Relaxed structures from a DFT study of Rh(chd) adsorbed on Rh(211)

They can include metastable forms and reference structures, such as a clean host or a free molecule. Learned potentials proposed many of the starting structures, and made any amorphous part.

A slab (C6H8Rh73), relaxed in rev-vdW-DF2 with the first 36 atoms held:
87
Lattice="10.4379 0 0 -2.0876 10.227 0 0 0 25" pbc="T T F"
Rh 9.394 0.852 6
Rh 7.307 2.557 6
Rh 5.219 4.261 6
Rh 3.131 5.966 6
Rh 1.044 7.67 6
Rh -1.044 9.375 6
Rh 3.479 0 6.778
Rh 1.392 1.704 6.778
Rh -0.696 3.409 6.778
Rh 7.654 5.114 6.778
Rh 5.567 6.818 6.778
Rh 3.479 8.523 6.778
Rh 5.915 0.852 7.556
Rh 3.827 2.557 7.556
Rh 1.74 4.261 7.556
Rh -0.348 5.966 7.556
Rh 8.002 7.67 7.556
Rh 5.915 9.375 7.556
Rh 0 0 8.334
Rh 8.35 1.704 8.334
Rh 6.263 3.409 8.334
Rh 4.175 5.114 8.334
Rh 2.088 6.818 8.334
Rh 0 8.523 8.334
Rh 2.436 0.852 9.112
Rh 0.348 2.557 9.112
Rh 8.698 4.261 9.112
Rh 6.611 5.966 9.112
Rh 4.523 7.67 9.112
Rh 2.436 9.375 9.112
Rh 6.959 0 9.89
Rh 4.871 1.704 9.89
Rh 2.783 3.409 9.89
Rh 0.696 5.114 9.89
Rh -1.392 6.818 9.89
Rh 6.959 8.523 9.89
Rh 9.387 0.83 10.636
Rh 7.298 2.535 10.649
Rh 5.21 4.245 10.658
Rh 3.116 5.955 10.652
Rh 1.037 7.661 10.652
Rh -1.05 9.359 10.655
Rh 1.373 1.679 11.409
Rh 9.725 3.386 11.406
Rh 7.642 5.091 11.402
Rh 5.547 6.797 11.402
Rh 3.459 8.508 11.404
Rh 1.376 10.208 11.402
Rh 5.89 0.866 12.212
Rh 3.82 2.556 12.185
Rh 1.748 4.252 12.197
Rh -0.345 5.963 12.178
Rh 8.008 7.668 12.177
Rh 5.904 9.378 12.179
Rh 8.381 1.694 13.015
Rh 6.264 3.437 13.006
Rh 4.173 5.108 13.008
Rh 2.09 6.819 13.047
Rh 0.004 8.524 13.048
Rh 8.342 10.219 13.027
Rh 2.43 0.836 13.691
Rh 0.335 2.539 13.71
Rh 6.605 5.975 13.705
Rh 4.516 7.667 13.697
Rh 2.429 9.36 13.703
Rh 8.69 4.254 13.756
Rh 0.657 5.066 14.414
Rh 9.011 6.778 14.415
Rh 6.927 8.482 14.417
Rh 4.88 10.185 14.434
Rh 4.827 1.719 14.518
Rh 2.72 3.388 14.458
Rh 7.249 2.459 15.181
H 5.144 4.78 15.523
C 4.084 3.066 16.322
C 4.824 4.386 16.511
C 4.744 1.825 16.639
H 2.998 3.071 16.588
H 4.141 0.964 16.946
H 4.122 5.138 16.905
C 6.167 1.821 16.979
C 6.87 3.036 17.21
H 6.703 5.189 17.223
H 6.591 0.868 17.308
C 6.074 4.302 17.402
H 7.824 2.98 17.746
H 5.775 4.337 18.469

A slab (C6H8Rh73), relaxed in rev-vdW-DF2 with the first 36 atoms held:
87
Lattice="10.4379 0 0 -2.0876 10.227 0 0 0 25" pbc="T T F"
Rh 9.394 0.852 6
Rh 7.307 2.557 6
Rh 5.219 4.261 6
Rh 3.131 5.966 6
Rh 1.044 7.67 6
Rh -1.044 9.375 6
Rh 3.479 0 6.778
Rh 1.392 1.704 6.778
Rh -0.696 3.409 6.778
Rh 7.654 5.114 6.778
Rh 5.567 6.818 6.778
Rh 3.479 8.523 6.778
Rh 5.915 0.852 7.556
Rh 3.827 2.557 7.556
Rh 1.74 4.261 7.556
Rh -0.348 5.966 7.556
Rh 8.002 7.67 7.556
Rh 5.915 9.375 7.556
Rh 0 0 8.334
Rh 8.35 1.704 8.334
Rh 6.263 3.409 8.334
Rh 4.175 5.114 8.334
Rh 2.088 6.818 8.334
Rh 0 8.523 8.334
Rh 2.436 0.852 9.112
Rh 0.348 2.557 9.112
Rh 8.698 4.261 9.112
Rh 6.611 5.966 9.112
Rh 4.523 7.67 9.112
Rh 2.436 9.375 9.112
Rh 6.959 0 9.89
Rh 4.871 1.704 9.89
Rh 2.783 3.409 9.89
Rh 0.696 5.114 9.89
Rh -1.392 6.818 9.89
Rh 6.959 8.523 9.89
Rh 3.112 5.958 10.633
Rh 9.386 0.834 10.657
Rh 7.293 2.544 10.662
Rh 5.2 4.252 10.651
Rh 1.032 7.661 10.656
Rh -1.05 9.365 10.651
Rh 1.381 1.682 11.403
Rh 9.724 3.382 11.403
Rh 7.636 5.093 11.405
Rh 5.547 6.794 11.411
Rh 3.463 8.499 11.409
Rh 1.373 10.207 11.399
Rh 5.912 0.85 12.191
Rh 3.832 2.549 12.184
Rh 1.747 4.253 12.18
Rh -0.349 5.965 12.177
Rh 8 7.668 12.177
Rh 5.918 9.377 12.188
Rh 8.341 1.685 13.017
Rh 6.279 3.402 13.007
Rh 4.168 5.132 13.041
Rh 2.091 6.802 13.026
Rh 0.004 8.522 13.045
Rh -2.083 10.224 13.05
Rh 2.431 0.844 13.703
Rh 0.344 2.541 13.696
Rh 8.717 4.248 13.714
Rh 4.519 7.669 13.72
Rh 2.423 9.356 13.69
Rh 6.609 5.948 13.757
Rh 2.752 3.396 14.434
Rh 0.673 5.07 14.417
Rh 9.023 6.776 14.413
Rh 6.937 8.472 14.416
Rh 4.843 1.632 14.506
Rh 4.82 10.195 14.486
Rh 5.197 4.147 15.193
H 8.042 3.275 15.51
C 6.711 0.814 16.433
H 8.846 1.238 16.495
C 5.399 1.449 16.566
C 7.797 3.134 16.601
H 4.633 10.001 16.822
H 4.572 0.805 16.892
C 7.902 1.635 16.903
C 6.439 3.712 16.916
C 5.308 2.854 16.961
H 8.581 3.687 17.14
H 4.417 3.155 17.522
H 6.417 4.632 17.509
H 7.959 1.508 18.005

A slab (C6H8Rh73), relaxed in rev-vdW-DF2 with the first 36 atoms held:
87
Lattice="10.4379 0 0 -2.0876 10.227 0 0 0 25" pbc="T T F"
Rh 9.394 0.852 6
Rh 7.307 2.557 6
Rh 5.219 4.261 6
Rh 3.131 5.966 6
Rh 1.044 7.67 6
Rh -1.044 9.375 6
Rh 3.479 0 6.778
Rh 1.392 1.704 6.778
Rh -0.696 3.409 6.778
Rh 7.654 5.114 6.778
Rh 5.567 6.818 6.778
Rh 3.479 8.523 6.778
Rh 5.915 0.852 7.556
Rh 3.827 2.557 7.556
Rh 1.74 4.261 7.556
Rh -0.348 5.966 7.556
Rh 8.002 7.67 7.556
Rh 5.915 9.375 7.556
Rh 0 0 8.334
Rh 8.35 1.704 8.334
Rh 6.263 3.409 8.334
Rh 4.175 5.114 8.334
Rh 2.088 6.818 8.334
Rh 0 8.523 8.334
Rh 2.436 0.852 9.112
Rh 0.348 2.557 9.112
Rh 8.698 4.261 9.112
Rh 6.611 5.966 9.112
Rh 4.523 7.67 9.112
Rh 2.436 9.375 9.112
Rh 6.959 0 9.89
Rh 4.871 1.704 9.89
Rh 2.783 3.409 9.89
Rh 0.696 5.114 9.89
Rh -1.392 6.818 9.89
Rh 6.959 8.523 9.89
Rh 9.373 0.844 10.632
Rh 7.293 2.548 10.656
Rh 5.212 4.253 10.655
Rh 3.124 5.949 10.652
Rh 1.035 7.653 10.652
Rh -1.057 9.356 10.656
Rh 1.373 1.678 11.401
Rh 9.722 3.387 11.409
Rh 7.639 5.096 11.4
Rh 5.556 6.793 11.406
Rh 3.467 8.499 11.403
Rh 1.378 10.21 11.397
Rh 5.915 0.855 12.178
Rh 3.823 2.545 12.18
Rh 1.733 4.257 12.184
Rh -0.356 5.97 12.191
Rh 8.012 7.65 12.212
Rh 5.924 9.363 12.179
Rh 10.426 0.014 12.989
Rh 8.348 1.696 13.028
Rh 6.264 3.412 13.048
Rh 4.172 5.11 13.043
Rh 2.085 6.819 13.022
Rh 0.034 8.505 13.003
Rh 0.34 2.535 13.71
Rh 8.693 4.251 13.691
Rh 6.591 5.962 13.701
Rh 4.52 7.663 13.701
Rh 2.443 9.363 13.706
Rh 2.425 0.83 13.751
Rh 4.841 1.655 14.417
Rh 2.75 3.358 14.413
Rh 0.702 5.053 14.404
Rh 4.834 10.191 14.412
Rh 6.936 8.555 14.452
Rh 9.028 6.753 14.575
Rh -1.117 9.377 15.209
H 0.441 6.186 16.515
C -0.509 6.746 16.532
H 6.783 8.495 16.494
H 8.718 4.963 16.61
C 8.685 6.057 16.603
C -0.439 8.159 16.896
H 6.586 6.222 17.08
H 0.543 8.577 17.136
C -1.622 8.879 17.219
C 7.475 8.187 17.341
C 7.548 6.658 17.392
H -1.515 9.828 17.756
H 6.937 8.575 18.223
H 7.704 6.346 18.444

A slab (C6H8Rh73), relaxed in rev-vdW-DF2 with the first 36 atoms held:
87
Lattice="10.4379 0 0 -2.0876 10.227 0 0 0 25" pbc="T T F"
Rh 9.394 0.852 6
Rh 7.307 2.557 6
Rh 5.219 4.261 6
Rh 3.131 5.966 6
Rh 1.044 7.67 6
Rh -1.044 9.375 6
Rh 3.479 0 6.778
Rh 1.392 1.704 6.778
Rh -0.696 3.409 6.778
Rh 7.654 5.114 6.778
Rh 5.567 6.818 6.778
Rh 3.479 8.523 6.778
Rh 5.915 0.852 7.556
Rh 3.827 2.557 7.556
Rh 1.74 4.261 7.556
Rh -0.348 5.966 7.556
Rh 8.002 7.67 7.556
Rh 5.915 9.375 7.556
Rh 0 0 8.334
Rh 8.35 1.704 8.334
Rh 6.263 3.409 8.334
Rh 4.175 5.114 8.334
Rh 2.088 6.818 8.334
Rh 0 8.523 8.334
Rh 2.436 0.852 9.112
Rh 0.348 2.557 9.112
Rh 8.698 4.261 9.112
Rh 6.611 5.966 9.112
Rh 4.523 7.67 9.112
Rh 2.436 9.375 9.112
Rh 6.959 0 9.89
Rh 4.871 1.704 9.89
Rh 2.783 3.409 9.89
Rh 0.696 5.114 9.89
Rh -1.392 6.818 9.89
Rh 6.959 8.523 9.89
Rh 3.109 5.958 10.63
Rh 9.387 0.835 10.652
Rh 7.296 2.541 10.659
Rh 5.205 4.246 10.653
Rh 1.03 7.661 10.656
Rh -1.051 9.366 10.656
Rh 1.381 1.68 11.406
Rh 9.73 3.385 11.402
Rh 7.641 5.098 11.396
Rh 5.545 6.793 11.402
Rh 3.458 8.499 11.409
Rh 1.376 10.21 11.402
Rh 5.908 0.85 12.185
Rh 3.843 2.536 12.208
Rh 1.75 4.253 12.181
Rh -0.346 5.969 12.178
Rh 7.992 7.657 12.182
Rh 5.904 9.375 12.192
Rh 8.348 1.706 13.021
Rh 6.299 3.399 13
Rh 4.165 5.126 13.002
Rh 2.086 6.81 13.027
Rh 0 8.523 13.047
Rh 8.343 10.223 13.042
Rh 2.411 0.838 13.699
Rh 0.351 2.551 13.705
Rh 8.714 4.25 13.701
Rh 4.511 7.653 13.713
Rh 2.426 9.367 13.693
Rh 6.601 5.945 13.755
Rh 2.763 3.412 14.441
Rh 0.662 5.078 14.417
Rh 9.016 6.77 14.418
Rh 6.924 8.472 14.415
Rh 4.869 10.175 14.415
Rh 4.841 1.652 14.56
Rh 5.153 4.255 15.208
H 6.619 0.837 16.517
C 5.835 1.617 16.464
H 2.791 2.648 16.535
H 7.32 3.235 16.472
C 6.261 3.01 16.629
C 4.469 1.26 16.663
H 4.236 0.198 16.778
C 3.498 2.236 17.303
C 5.412 3.927 17.3
H 5.861 4.84 17.711
H 2.845 1.692 18.005
C 4.186 3.409 18.016
H 3.462 4.221 18.181
H 4.513 3.075 19.022

A slab (C6H8Rh73), relaxed in rev-vdW-DF2 with the first 36 atoms held:
87
Lattice="10.4379 0 0 -2.0876 10.227 0 0 0 25" pbc="T T F"
Rh 9.394 0.852 6
Rh 7.307 2.557 6
Rh 5.219 4.261 6
Rh 3.131 5.966 6
Rh 1.044 7.67 6
Rh -1.044 9.375 6
Rh 3.479 0 6.778
Rh 1.392 1.704 6.778
Rh -0.696 3.409 6.778
Rh 7.654 5.114 6.778
Rh 5.567 6.818 6.778
Rh 3.479 8.523 6.778
Rh 5.915 0.852 7.556
Rh 3.827 2.557 7.556
Rh 1.74 4.261 7.556
Rh -0.348 5.966 7.556
Rh 8.002 7.67 7.556
Rh 5.915 9.375 7.556
Rh 0 0 8.334
Rh 8.35 1.704 8.334
Rh 6.263 3.409 8.334
Rh 4.175 5.114 8.334
Rh 2.088 6.818 8.334
Rh 0 8.523 8.334
Rh 2.436 0.852 9.112
Rh 0.348 2.557 9.112
Rh 8.698 4.261 9.112
Rh 6.611 5.966 9.112
Rh 4.523 7.67 9.112
Rh 2.436 9.375 9.112
Rh 6.959 0 9.89
Rh 4.871 1.704 9.89
Rh 2.783 3.409 9.89
Rh 0.696 5.114 9.89
Rh -1.392 6.818 9.89
Rh 6.959 8.523 9.89
Rh 7.303 2.535 10.641
Rh 3.112 5.957 10.637
Rh 9.389 0.833 10.655
Rh 5.205 4.248 10.655
Rh 1.033 7.659 10.658
Rh -1.05 9.365 10.655
Rh 1.378 1.68 11.405
Rh 9.729 3.385 11.4
Rh 7.632 5.088 11.403
Rh 5.549 6.792 11.406
Rh 3.461 8.499 11.407
Rh 1.375 10.208 11.401
Rh 5.912 0.855 12.186
Rh 3.826 2.551 12.18
Rh 1.748 4.249 12.182
Rh -0.347 5.967 12.176
Rh 8.001 7.662 12.18
Rh 5.909 9.371 12.193
Rh 8.349 1.704 13.022
Rh 6.283 3.395 13.003
Rh 4.167 5.121 13.021
Rh 2.088 6.808 13.031
Rh 0.004 8.524 13.05
Rh -2.081 10.223 13.047
Rh 2.446 0.85 13.708
Rh 0.338 2.543 13.701
Rh 8.712 4.246 13.7
Rh 4.514 7.652 13.711
Rh 2.427 9.371 13.699
Rh 6.608 5.945 13.753
Rh 2.747 3.399 14.441
Rh 0.661 5.069 14.415
Rh 9.021 6.764 14.417
Rh 6.93 8.467 14.416
Rh 4.858 10.168 14.418
Rh 4.891 1.658 14.509
Rh 5.141 4.238 15.233
H 7.456 3.041 16.323
H 6.394 0.857 16.521
C 5.688 1.719 16.472
C 6.389 3.009 16.563
H 2.821 2.686 16.692
C 5.79 4.118 17.237
H 3.964 0.66 17.275
C 4.364 4.102 17.272
C 4.538 1.579 17.464
C 3.612 2.803 17.472
H 6.38 4.986 17.541
H 3.848 5.015 17.583
H 3.06 2.849 18.429
H 4.987 1.475 18.472
